Relaxed structures: P63/mmc Nb4AlC3(0001) on Fm-3m Cu(110)

12 cells of Nb4AlC3(0001) on 11 of Cu(110), with [11-20] along [1-11]; the film is strained by +1.7% and −4.6% in the plane and +1.4% along its normal. The learned potential PET-MAD placed the film on the substrate, for up to three pairs of terminations. DFT then relaxed up to 6 Å on each side of the interface, with the rest of the substrate held and the rest of the film rigid, and the same atoms of each slab alone.

The interface (12 Al, 36 C, 110 Cu and 48 Nb atoms), relaxed in r2SCAN+rVV10:
206
Lattice="-5.0479 3.5694 0 -7.5718 -14.2775 0 0 0 38.4" pbc="T T F"
Cu -8.83 -12.495 7.624
Cu -11.354 -8.925 7.624
Cu -8.83 -8.925 7.624
Cu -6.306 -8.925 7.624
Cu -8.83 -5.356 7.624
Cu -6.306 -5.356 7.624
Cu -3.782 -5.356 7.624
Cu -6.306 -1.787 7.624
Cu -3.782 -1.787 7.624
Cu -1.258 -1.787 7.624
Cu -3.782 1.783 7.624
Cu -10.092 -10.71 8.759
Cu -7.568 -10.71 8.759
Cu -10.092 -7.141 8.759
Cu -7.568 -7.141 8.759
Cu -5.044 -7.14 8.759
Cu -7.568 -3.571 8.759
Cu -5.044 -3.571 8.759
Cu -2.52 -3.571 8.759
Cu -5.044 -0.002 8.759
Cu -2.52 -0.002 8.759
Cu -5.044 3.568 8.759
Cu -8.829 -12.493 10.057
Cu -11.353 -8.923 10.057
Cu -8.829 -8.923 10.057
Cu -6.305 -8.923 10.057
Cu -8.829 -5.354 10.057
Cu -6.305 -5.354 10.057
Cu -3.781 -5.354 10.057
Cu -6.305 -1.785 10.057
Cu -3.781 -1.785 10.057
Cu -1.257 -1.784 10.057
Cu -3.781 1.785 10.057
Cu -10.094 -10.708 11.292
Cu -7.57 -10.708 11.292
Cu -10.094 -7.139 11.292
Cu -7.57 -7.139 11.292
Cu -5.046 -7.139 11.292
Cu -7.57 -3.57 11.292
Cu -5.046 -3.57 11.292
Cu -2.523 -3.57 11.292
Cu -5.046 0 11.292
Cu -2.523 0 11.292
Cu -5.046 3.569 11.292
Cu -8.834 -12.493 12.53
Cu -11.358 -8.924 12.53
Cu -8.834 -8.924 12.53
Cu -6.31 -8.924 12.53
Cu -8.834 -5.354 12.53
Cu -6.31 -5.354 12.53
Cu -3.786 -5.354 12.53
Cu -6.31 -1.785 12.53
Cu -3.786 -1.785 12.53
Cu -1.262 -1.785 12.53
Cu -3.786 1.785 12.53
Cu -7.594 -14.252 13.785
Cu -10.114 -10.685 13.782
Cu -7.581 -10.701 13.779
Cu -7.558 -7.16 13.785
Cu -5.02 -7.169 13.789
Cu -10.084 -7.15 13.781
Cu -7.557 -3.597 13.79
Cu -5.037 -3.572 13.8
Cu -2.527 -3.57 13.797
Cu -5.06 0.014 13.779
Cu -2.55 0.028 13.798
Cu -8.876 -12.441 15.041
Cu -6.281 -8.96 15.032
Cu -11.379 -8.88 15.037
Cu -6.265 -5.418 15.031
Cu -1.299 -1.732 15.043
Cu -8.833 -8.933 15.051
Cu -8.796 -5.423 15.068
Cu -3.762 -5.388 15.051
Cu -6.31 -1.8 15.054
Cu -3.799 -1.767 15.069
Cu -3.824 1.861 15.055
Cu -5.079 0.059 16.214
Cu -7.64 -14.173 16.28
Cu -7.589 -10.683 16.296
Cu -10.147 -10.625 16.296
Cu -10.063 -7.177 16.308
Cu -7.523 -7.225 16.292
Cu -4.977 -7.246 16.294
Cu -7.513 -3.675 16.259
Cu -5.024 -3.611 16.293
Cu -2.524 -3.544 16.282
Cu -2.6 0.097 16.303
Cu -6.182 -5.51 17.534
Cu -3.617 -5.513 17.548
Cu -8.991 -12.345 17.588
Cu -6.204 -9.011 17.578
Cu -11.418 -8.889 17.602
Cu -6.268 -1.779 17.575
Cu -3.894 -1.739 17.646
Cu -1.391 -1.596 17.572
Cu -3.956 1.922 17.621
Cu -8.817 -8.903 17.688
Cu -8.666 -5.492 17.706
Cu -5.29 0.129 18.585
Cu -4.85 -3.915 18.7
Cu -7.207 -3.622 18.688
Cu -2.561 -3.419 18.684
Cu -7.863 -14.056 18.758
Cu -7.597 -10.694 18.779
Cu -10.281 -10.647 18.795
Cu -7.27 -7.261 18.774
Cu -4.755 -7.258 18.777
Cu -10.078 -7.177 18.809
Cu -2.825 0.109 18.775
Nb -9.336 -12.943 20.844
Nb -6.055 -8.816 20.805
Nb -5.662 -5.812 20.809
Nb -2.646 -4.686 20.846
Nb -2.187 -1.669 20.808
Nb -6.418 -11.819 20.854
Nb -11.839 -11.225 20.91
Nb -8.945 -9.971 20.897
Nb -8.574 -7.012 20.926
Nb -8.176 -4.075 20.918
Nb -5.196 -2.817 20.868
Nb -4.671 0.104 20.942
C -7.138 -10.2 22.048
C -6.731 -7.204 22.047
C -3.836 -6.016 22.013
C -6.314 -4.208 22.036
C -3.355 -3.044 21.999
C -5.896 -1.241 22.047
C -5.461 1.702 22.038
C -7.552 -13.185 22.05
C -10.046 -11.366 22.081
C -9.674 -8.393 22.077
C -9.303 -5.425 22.063
C -2.874 -0.072 22.06
Nb -4.505 -4.412 23.341
Nb -8.265 -11.567 23.371
Nb -10.794 -9.776 23.383
Nb -7.857 -8.581 23.377
Nb -4.94 -7.382 23.353
Nb -10.399 -6.793 23.37
Nb -7.444 -5.599 23.382
Nb -7.028 -2.624 23.37
Nb -4.065 -1.451 23.372
Nb -1.115 -0.271 23.36
Nb -6.6 0.336 23.354
Nb -3.632 1.522 23.389
C -9.41 -12.94 24.725
C -6.472 -11.749 24.732
C -11.937 -11.157 24.731
C -8.992 -9.964 24.727
C -6.058 -8.766 24.726
C -8.581 -6.985 24.727
C -5.64 -5.786 24.717
C -2.698 -4.602 24.72
C -8.167 -4.006 24.724
C -5.219 -2.818 24.717
C -2.268 -1.634 24.722
C -4.792 0.149 24.724
Nb -7.617 -13.119 26.058
Nb -10.141 -11.335 26.058
Nb -7.197 -10.145 26.058
Nb -9.721 -8.36 26.058
Nb -6.776 -7.171 26.058
Nb -3.831 -5.981 26.058
Nb -9.3 -5.386 26.058
Nb -6.355 -4.196 26.058
Nb -3.411 -3.006 26.058
Nb -5.935 -1.222 26.058
Nb -2.99 -0.032 26.058
Nb -5.514 1.753 26.058
C -8.335 -11.521 27.372
C -10.859 -9.736 27.372
C -7.914 -8.546 27.372
C -4.97 -7.356 27.372
C -10.438 -6.762 27.372
C -7.494 -5.572 27.372
C -4.549 -4.382 27.372
C -7.073 -2.597 27.372
C -4.128 -1.408 27.372
C -1.184 -0.218 27.372
C -6.652 0.377 27.372
C -3.708 1.567 27.372
Nb -9.474 -12.895 28.572
Nb -6.53 -11.705 28.572
Nb -11.998 -11.11 28.572
Nb -9.054 -9.921 28.572
Nb -6.109 -8.731 28.572
Nb -8.633 -6.946 28.572
Nb -5.688 -5.756 28.572
Nb -2.744 -4.566 28.572
Nb -8.212 -3.972 28.572
Nb -5.268 -2.782 28.572
Nb -2.323 -1.592 28.572
Nb -4.847 0.193 28.572
Al -7.663 -13.076 30.806
Al -10.187 -11.292 30.806
Al -7.243 -10.102 30.806
Al -9.767 -8.317 30.806
Al -6.822 -7.128 30.806
Al -3.877 -5.938 30.806
Al -9.346 -5.343 30.806
Al -6.401 -4.153 30.806
Al -3.457 -2.963 30.806
Al -5.981 -1.179 30.806
Al -3.036 0.011 30.806
Al -5.56 1.796 30.806

The strained slab of P63/mmc Nb4AlC3(0001) alone (12 Al, 36 C and 48 Nb atoms), relaxed in r2SCAN+rVV10:
96
Lattice="-5.0479 3.5694 0 -7.5718 -14.2775 0 0 0 23.04" pbc="T T F"
Nb -9.368 -12.963 6.573
Nb -6.424 -11.773 6.573
Nb -11.892 -11.178 6.573
Nb -8.948 -9.988 6.573
Nb -6.003 -8.798 6.573
Nb -8.527 -7.014 6.574
Nb -5.582 -5.824 6.573
Nb -2.638 -4.634 6.573
Nb -8.106 -4.039 6.573
Nb -5.162 -2.849 6.573
Nb -2.217 -1.66 6.573
Nb -4.741 0.125 6.573
C -7.561 -13.147 7.715
C -10.085 -11.362 7.715
C -7.141 -10.172 7.715
C -9.664 -8.387 7.715
C -6.72 -7.198 7.715
C -3.775 -6.008 7.715
C -9.244 -5.413 7.715
C -6.299 -4.223 7.715
C -3.355 -3.033 7.715
C -5.878 -1.249 7.715
C -2.934 -0.059 7.715
C -5.458 1.726 7.715
Nb -8.276 -11.547 9.053
Nb -10.8 -9.762 9.053
Nb -7.856 -8.573 9.053
Nb -4.912 -7.383 9.053
Nb -10.38 -6.788 9.053
Nb -7.435 -5.598 9.053
Nb -4.491 -4.408 9.053
Nb -7.015 -2.624 9.053
Nb -4.07 -1.434 9.053
Nb -1.125 -0.244 9.053
Nb -6.594 0.351 9.053
Nb -3.649 1.541 9.053
C -9.414 -12.923 10.405
C -6.47 -11.734 10.405
C -11.939 -11.139 10.405
C -8.994 -9.949 10.405
C -6.049 -8.759 10.405
C -8.573 -6.975 10.405
C -5.628 -5.785 10.405
C -2.684 -4.595 10.405
C -8.153 -4 10.405
C -5.208 -2.81 10.405
C -2.263 -1.621 10.405
C -4.787 0.164 10.405
Nb -7.61 -13.109 11.741
Nb -10.134 -11.325 11.741
Nb -7.19 -10.135 11.741
Nb -9.714 -8.35 11.741
Nb -6.769 -7.16 11.741
Nb -3.824 -5.97 11.741
Nb -9.293 -5.375 11.741
Nb -6.348 -4.186 11.741
Nb -3.404 -2.996 11.741
Nb -5.928 -1.211 11.741
Nb -2.983 -0.021 11.741
Nb -5.507 1.763 11.741
C -8.328 -11.51 13.055
C -10.852 -9.726 13.055
C -7.907 -8.536 13.055
C -4.963 -7.346 13.055
C -10.431 -6.751 13.055
C -7.487 -5.562 13.055
C -4.542 -4.372 13.055
C -7.066 -2.587 13.055
C -4.122 -1.397 13.055
C -1.177 -0.207 13.055
C -6.645 0.387 13.055
C -3.701 1.577 13.055
Nb -9.467 -12.885 14.255
Nb -6.523 -11.695 14.255
Nb -11.991 -11.1 14.255
Nb -9.047 -9.91 14.255
Nb -6.102 -8.72 14.255
Nb -8.626 -6.936 14.255
Nb -5.682 -5.746 14.255
Nb -2.737 -4.556 14.255
Nb -8.205 -3.961 14.255
Nb -5.261 -2.772 14.255
Nb -2.316 -1.582 14.255
Nb -4.84 0.203 14.255
Al -7.656 -13.066 16.489
Al -10.18 -11.282 16.489
Al -7.236 -10.092 16.489
Al -9.76 -8.307 16.489
Al -6.815 -7.117 16.489
Al -3.87 -5.927 16.489
Al -9.339 -5.333 16.489
Al -6.394 -4.143 16.489
Al -3.45 -2.953 16.489
Al -5.974 -1.168 16.489
Al -3.029 0.021 16.489
Al -5.553 1.806 16.489

The interface (12 Al, 36 C, 110 Cu and 48 Nb atoms), relaxed in r2SCAN+rVV10:
206
Lattice="-5.0479 3.5694 0 -7.5718 -14.2775 0 0 0 35.84" pbc="T T F"
Cu -8.83 -12.495 6.593
Cu -11.354 -8.925 6.593
Cu -8.83 -8.925 6.593
Cu -6.306 -8.925 6.593
Cu -8.83 -5.356 6.593
Cu -6.306 -5.356 6.593
Cu -3.782 -5.356 6.593
Cu -6.306 -1.787 6.593
Cu -3.782 -1.787 6.593
Cu -1.258 -1.787 6.593
Cu -3.782 1.783 6.593
Cu -10.092 -10.71 7.728
Cu -7.568 -10.71 7.728
Cu -10.092 -7.141 7.728
Cu -7.568 -7.141 7.728
Cu -5.044 -7.14 7.728
Cu -7.568 -3.571 7.728
Cu -5.044 -3.571 7.728
Cu -2.52 -3.571 7.728
Cu -5.044 -0.002 7.728
Cu -2.52 -0.002 7.728
Cu -5.044 3.568 7.728
Cu -8.829 -12.493 9.026
Cu -11.353 -8.923 9.026
Cu -8.829 -8.923 9.026
Cu -6.305 -8.923 9.026
Cu -8.829 -5.354 9.026
Cu -6.305 -5.354 9.026
Cu -3.781 -5.354 9.026
Cu -6.305 -1.785 9.026
Cu -3.781 -1.785 9.026
Cu -1.257 -1.784 9.026
Cu -3.781 1.785 9.026
Cu -10.094 -10.708 10.261
Cu -7.57 -10.708 10.261
Cu -10.094 -7.139 10.261
Cu -7.57 -7.139 10.261
Cu -5.046 -7.139 10.261
Cu -7.57 -3.57 10.261
Cu -5.046 -3.57 10.261
Cu -2.523 -3.57 10.261
Cu -5.046 0 10.261
Cu -2.523 0 10.261
Cu -5.046 3.569 10.261
Cu -8.834 -12.493 11.499
Cu -11.358 -8.924 11.499
Cu -8.834 -8.924 11.499
Cu -6.31 -8.924 11.499
Cu -8.834 -5.354 11.499
Cu -6.31 -5.354 11.499
Cu -3.786 -5.354 11.499
Cu -6.31 -1.785 11.499
Cu -3.786 -1.785 11.499
Cu -1.262 -1.785 11.499
Cu -3.786 1.785 11.499
Cu -7.576 -14.268 12.741
Cu -10.085 -10.721 12.738
Cu -7.551 -10.723 12.749
Cu -5.071 -3.55 12.75
Cu -5.073 0.027 12.741
Cu -2.547 0.015 12.747
Cu -10.075 -7.151 12.781
Cu -7.559 -7.16 12.79
Cu -5.035 -7.162 12.774
Cu -7.581 -3.572 12.761
Cu -2.548 -3.541 12.765
Cu -8.835 -12.507 13.996
Cu -11.321 -8.963 14.001
Cu -8.793 -8.983 14.022
Cu -6.283 -8.971 14.043
Cu -6.308 -5.378 14.017
Cu -3.817 -5.31 14.018
Cu -6.355 -1.715 14.027
Cu -3.835 -1.728 14.007
Cu -1.317 -1.722 14.017
Cu -3.816 1.818 13.992
Cu -8.803 -5.408 14.099
Cu -10.06 -10.752 15.239
Cu -7.496 -10.827 15.249
Cu -7.61 -3.519 15.2
Cu -5.137 -3.489 15.213
Cu -0.033 0.01 15.248
Cu -5.134 0.102 15.213
Cu -10.001 -7.241 15.306
Cu -5.02 -7.189 15.262
Cu -2.595 -3.464 15.28
Cu -2.595 0.083 15.259
Cu -7.541 -7.237 15.351
Cu -11.279 -9.057 16.521
Cu -6.446 -5.35 16.473
Cu -3.92 -5.232 16.523
Cu -3.942 -1.656 16.509
Cu -3.828 1.902 16.536
Cu -8.823 -12.496 16.561
Cu -8.719 -9.166 16.561
Cu -6.2 -9.116 16.553
Cu -6.462 -1.623 16.629
Cu -1.376 -1.618 16.599
Cu -8.852 -5.5 16.887
Cu -5.214 -7.039 17.647
Cu -7.745 -3.483 17.564
Cu -5.258 -3.505 17.641
Cu -5.143 0.201 17.633
Cu -9.929 -7.503 17.815
Cu -2.773 -3.353 17.78
Cu -2.684 0.11 17.803
Cu -7.526 -14.167 17.852
Cu -7.389 -10.889 17.85
Cu -10.042 -10.813 17.907
Cu -7.51 -7.482 17.855
Al -6.82 -5.562 19.102
Al -5.867 -9.333 19.178
Al -4.088 -1.636 19.219
Al -8.771 -12.47 19.272
Al -8.523 -9.251 19.289
Al -11.161 -9.005 19.349
Al -4.111 -4.883 19.31
Al -3.885 1.75 19.302
Al -1.374 -1.064 19.394
Al -9.024 -4.073 19.509
Al -6.628 -2.796 19.534
Al -6.361 -0.115 19.606
Nb -6.579 -7.489 21.55
Nb -7.484 -13.434 21.633
Nb -10 -11.62 21.632
Nb -7.053 -10.468 21.579
Nb -9.125 -5.682 21.64
Nb -3.207 -3.29 21.643
Nb -2.835 -0.308 21.626
Nb -9.587 -8.654 21.689
Nb -3.604 -6.239 21.717
Nb -6.148 -4.509 21.655
Nb -5.717 -1.533 21.729
Nb -5.35 1.454 21.702
C -8.836 -10.245 22.835
C -5.9 -9.073 22.808
C -8.374 -7.29 22.798
C -5.463 -6.123 22.839
C -1.698 1.073 22.845
C -11.399 -8.475 22.851
C -7.979 -4.325 22.859
C -5.016 -3.142 22.886
C -2.116 -1.902 22.87
C -7.54 -1.308 22.9
C -4.607 -0.134 22.895
C -4.207 2.844 22.868
Nb -7.69 -8.874 24.13
Nb -10.225 -7.09 24.149
Nb -7.272 -5.923 24.142
Nb -8.124 -11.839 24.151
Nb -10.647 -10.057 24.163
Nb -4.756 -7.699 24.156
Nb -4.325 -4.716 24.18
Nb -6.853 -2.94 24.184
Nb -3.897 -1.733 24.176
Nb -0.972 -0.537 24.168
Nb -6.434 0.052 24.188
Nb -3.486 1.249 24.168
C -7.397 -13.45 25.516
C -9.921 -11.665 25.516
C -6.976 -10.476 25.516
C -9.5 -8.691 25.516
C -6.556 -7.501 25.516
C -3.611 -6.311 25.516
C -9.08 -5.716 25.516
C -6.135 -4.527 25.516
C -3.191 -3.337 25.516
C -5.714 -1.552 25.516
C -2.77 -0.362 25.516
C -5.294 1.422 25.516
Nb -8.777 -10.29 26.828
Nb -5.832 -9.1 26.828
Nb -11.301 -8.505 26.828
Nb -8.356 -7.316 26.828
Nb -5.412 -6.126 26.828
Nb -7.935 -4.341 26.828
Nb -4.991 -3.151 26.828
Nb -2.046 -1.962 26.828
Nb -7.515 -1.367 26.828
Nb -4.57 -0.177 26.828
Nb -1.626 1.013 26.828
Nb -4.15 2.798 26.828
C -8.07 -11.888 28.218
C -10.594 -10.103 28.218
C -7.649 -8.913 28.218
C -4.704 -7.723 28.218
C -10.173 -7.129 28.218
C -7.228 -5.939 28.218
C -4.284 -4.749 28.218
C -6.808 -2.964 28.218
C -3.863 -1.774 28.218
C -0.919 -0.585 28.218
C -6.387 0.01 28.218
C -3.442 1.2 28.218
Nb -7.351 -13.487 29.345
Nb -9.875 -11.702 29.345
Nb -6.93 -10.512 29.345
Nb -9.454 -8.727 29.345
Nb -6.509 -7.538 29.345
Nb -3.565 -6.348 29.345
Nb -9.034 -5.753 29.345
Nb -6.089 -4.563 29.345
Nb -3.144 -3.373 29.345
Nb -5.668 -1.589 29.345
Nb -2.724 -0.399 29.345
Nb -5.248 1.386 29.345

The strained slab of P63/mmc Nb4AlC3(0001) alone (12 Al, 36 C and 48 Nb atoms), relaxed in r2SCAN+rVV10:
96
Lattice="-5.0479 3.5694 0 -7.5718 -14.2775 0 0 0 23.04" pbc="T T F"
Al -8.153 -11.799 6.524
Al -10.676 -10.015 6.524
Al -7.732 -8.825 6.524
Al -4.787 -7.635 6.524
Al -10.256 -7.04 6.524
Al -7.311 -5.85 6.524
Al -4.367 -4.66 6.524
Al -6.891 -2.876 6.524
Al -3.946 -1.686 6.524
Al -1.002 -0.496 6.524
Al -6.47 0.099 6.524
Al -3.525 1.288 6.524
Nb -7.431 -13.404 8.793
Nb -9.955 -11.619 8.793
Nb -7.011 -10.429 8.793
Nb -9.535 -8.645 8.793
Nb -6.59 -7.455 8.793
Nb -3.645 -6.265 8.793
Nb -9.114 -5.67 8.793
Nb -6.169 -4.48 8.793
Nb -3.225 -3.291 8.793
Nb -5.749 -1.506 8.793
Nb -2.804 -0.316 8.793
Nb -5.328 1.469 8.793
C -8.822 -10.243 10.004
C -5.877 -9.053 10.004
C -11.346 -8.458 10.004
C -8.401 -7.269 10.004
C -5.456 -6.079 10.004
C -7.98 -4.294 10.004
C -5.036 -3.104 10.004
C -2.091 -1.915 10.004
C -7.56 -1.32 10.004
C -4.615 -0.13 10.004
C -1.671 1.06 10.004
C -4.195 2.845 10.004
Nb -8.11 -11.842 11.313
Nb -10.634 -10.057 11.313
Nb -7.69 -8.867 11.313
Nb -4.745 -7.678 11.313
Nb -10.214 -7.083 11.313
Nb -7.269 -5.893 11.313
Nb -4.325 -4.703 11.313
Nb -6.848 -2.919 11.313
Nb -3.904 -1.729 11.313
Nb -0.959 -0.539 11.313
Nb -6.428 0.056 11.313
Nb -3.483 1.246 11.313
C -7.389 -13.44 12.662
C -9.913 -11.655 12.662
C -6.969 -10.466 12.662
C -9.493 -8.681 12.662
C -6.548 -7.491 12.662
C -3.603 -6.301 12.662
C -9.072 -5.707 12.662
C -6.128 -4.517 12.662
C -3.183 -3.327 12.662
C -5.707 -1.542 12.662
C -2.762 -0.352 12.662
C -5.286 1.432 12.662
Nb -8.769 -10.28 13.973
Nb -5.824 -9.09 13.973
Nb -11.293 -8.495 13.973
Nb -8.348 -7.306 13.973
Nb -5.404 -6.116 13.973
Nb -7.928 -4.331 13.973
Nb -4.983 -3.141 13.973
Nb -2.039 -1.951 13.973
Nb -7.507 -1.357 13.973
Nb -4.563 -0.167 13.973
Nb -1.618 1.023 13.973
Nb -4.142 2.808 13.973
C -8.062 -11.878 15.363
C -10.586 -10.093 15.363
C -7.641 -8.903 15.363
C -4.697 -7.713 15.363
C -10.165 -7.119 15.363
C -7.221 -5.929 15.363
C -4.276 -4.739 15.363
C -6.8 -2.954 15.363
C -3.856 -1.764 15.363
C -0.911 -0.575 15.363
C -6.379 0.02 15.363
C -3.435 1.21 15.363
Nb -7.343 -13.477 16.49
Nb -9.867 -11.692 16.49
Nb -6.922 -10.502 16.49
Nb -9.446 -8.717 16.49
Nb -6.502 -7.528 16.49
Nb -3.557 -6.338 16.49
Nb -9.026 -5.743 16.49
Nb -6.081 -4.553 16.49
Nb -3.137 -3.363 16.49
Nb -5.66 -1.579 16.49
Nb -2.716 -0.389 16.49
Nb -5.24 1.396 16.49
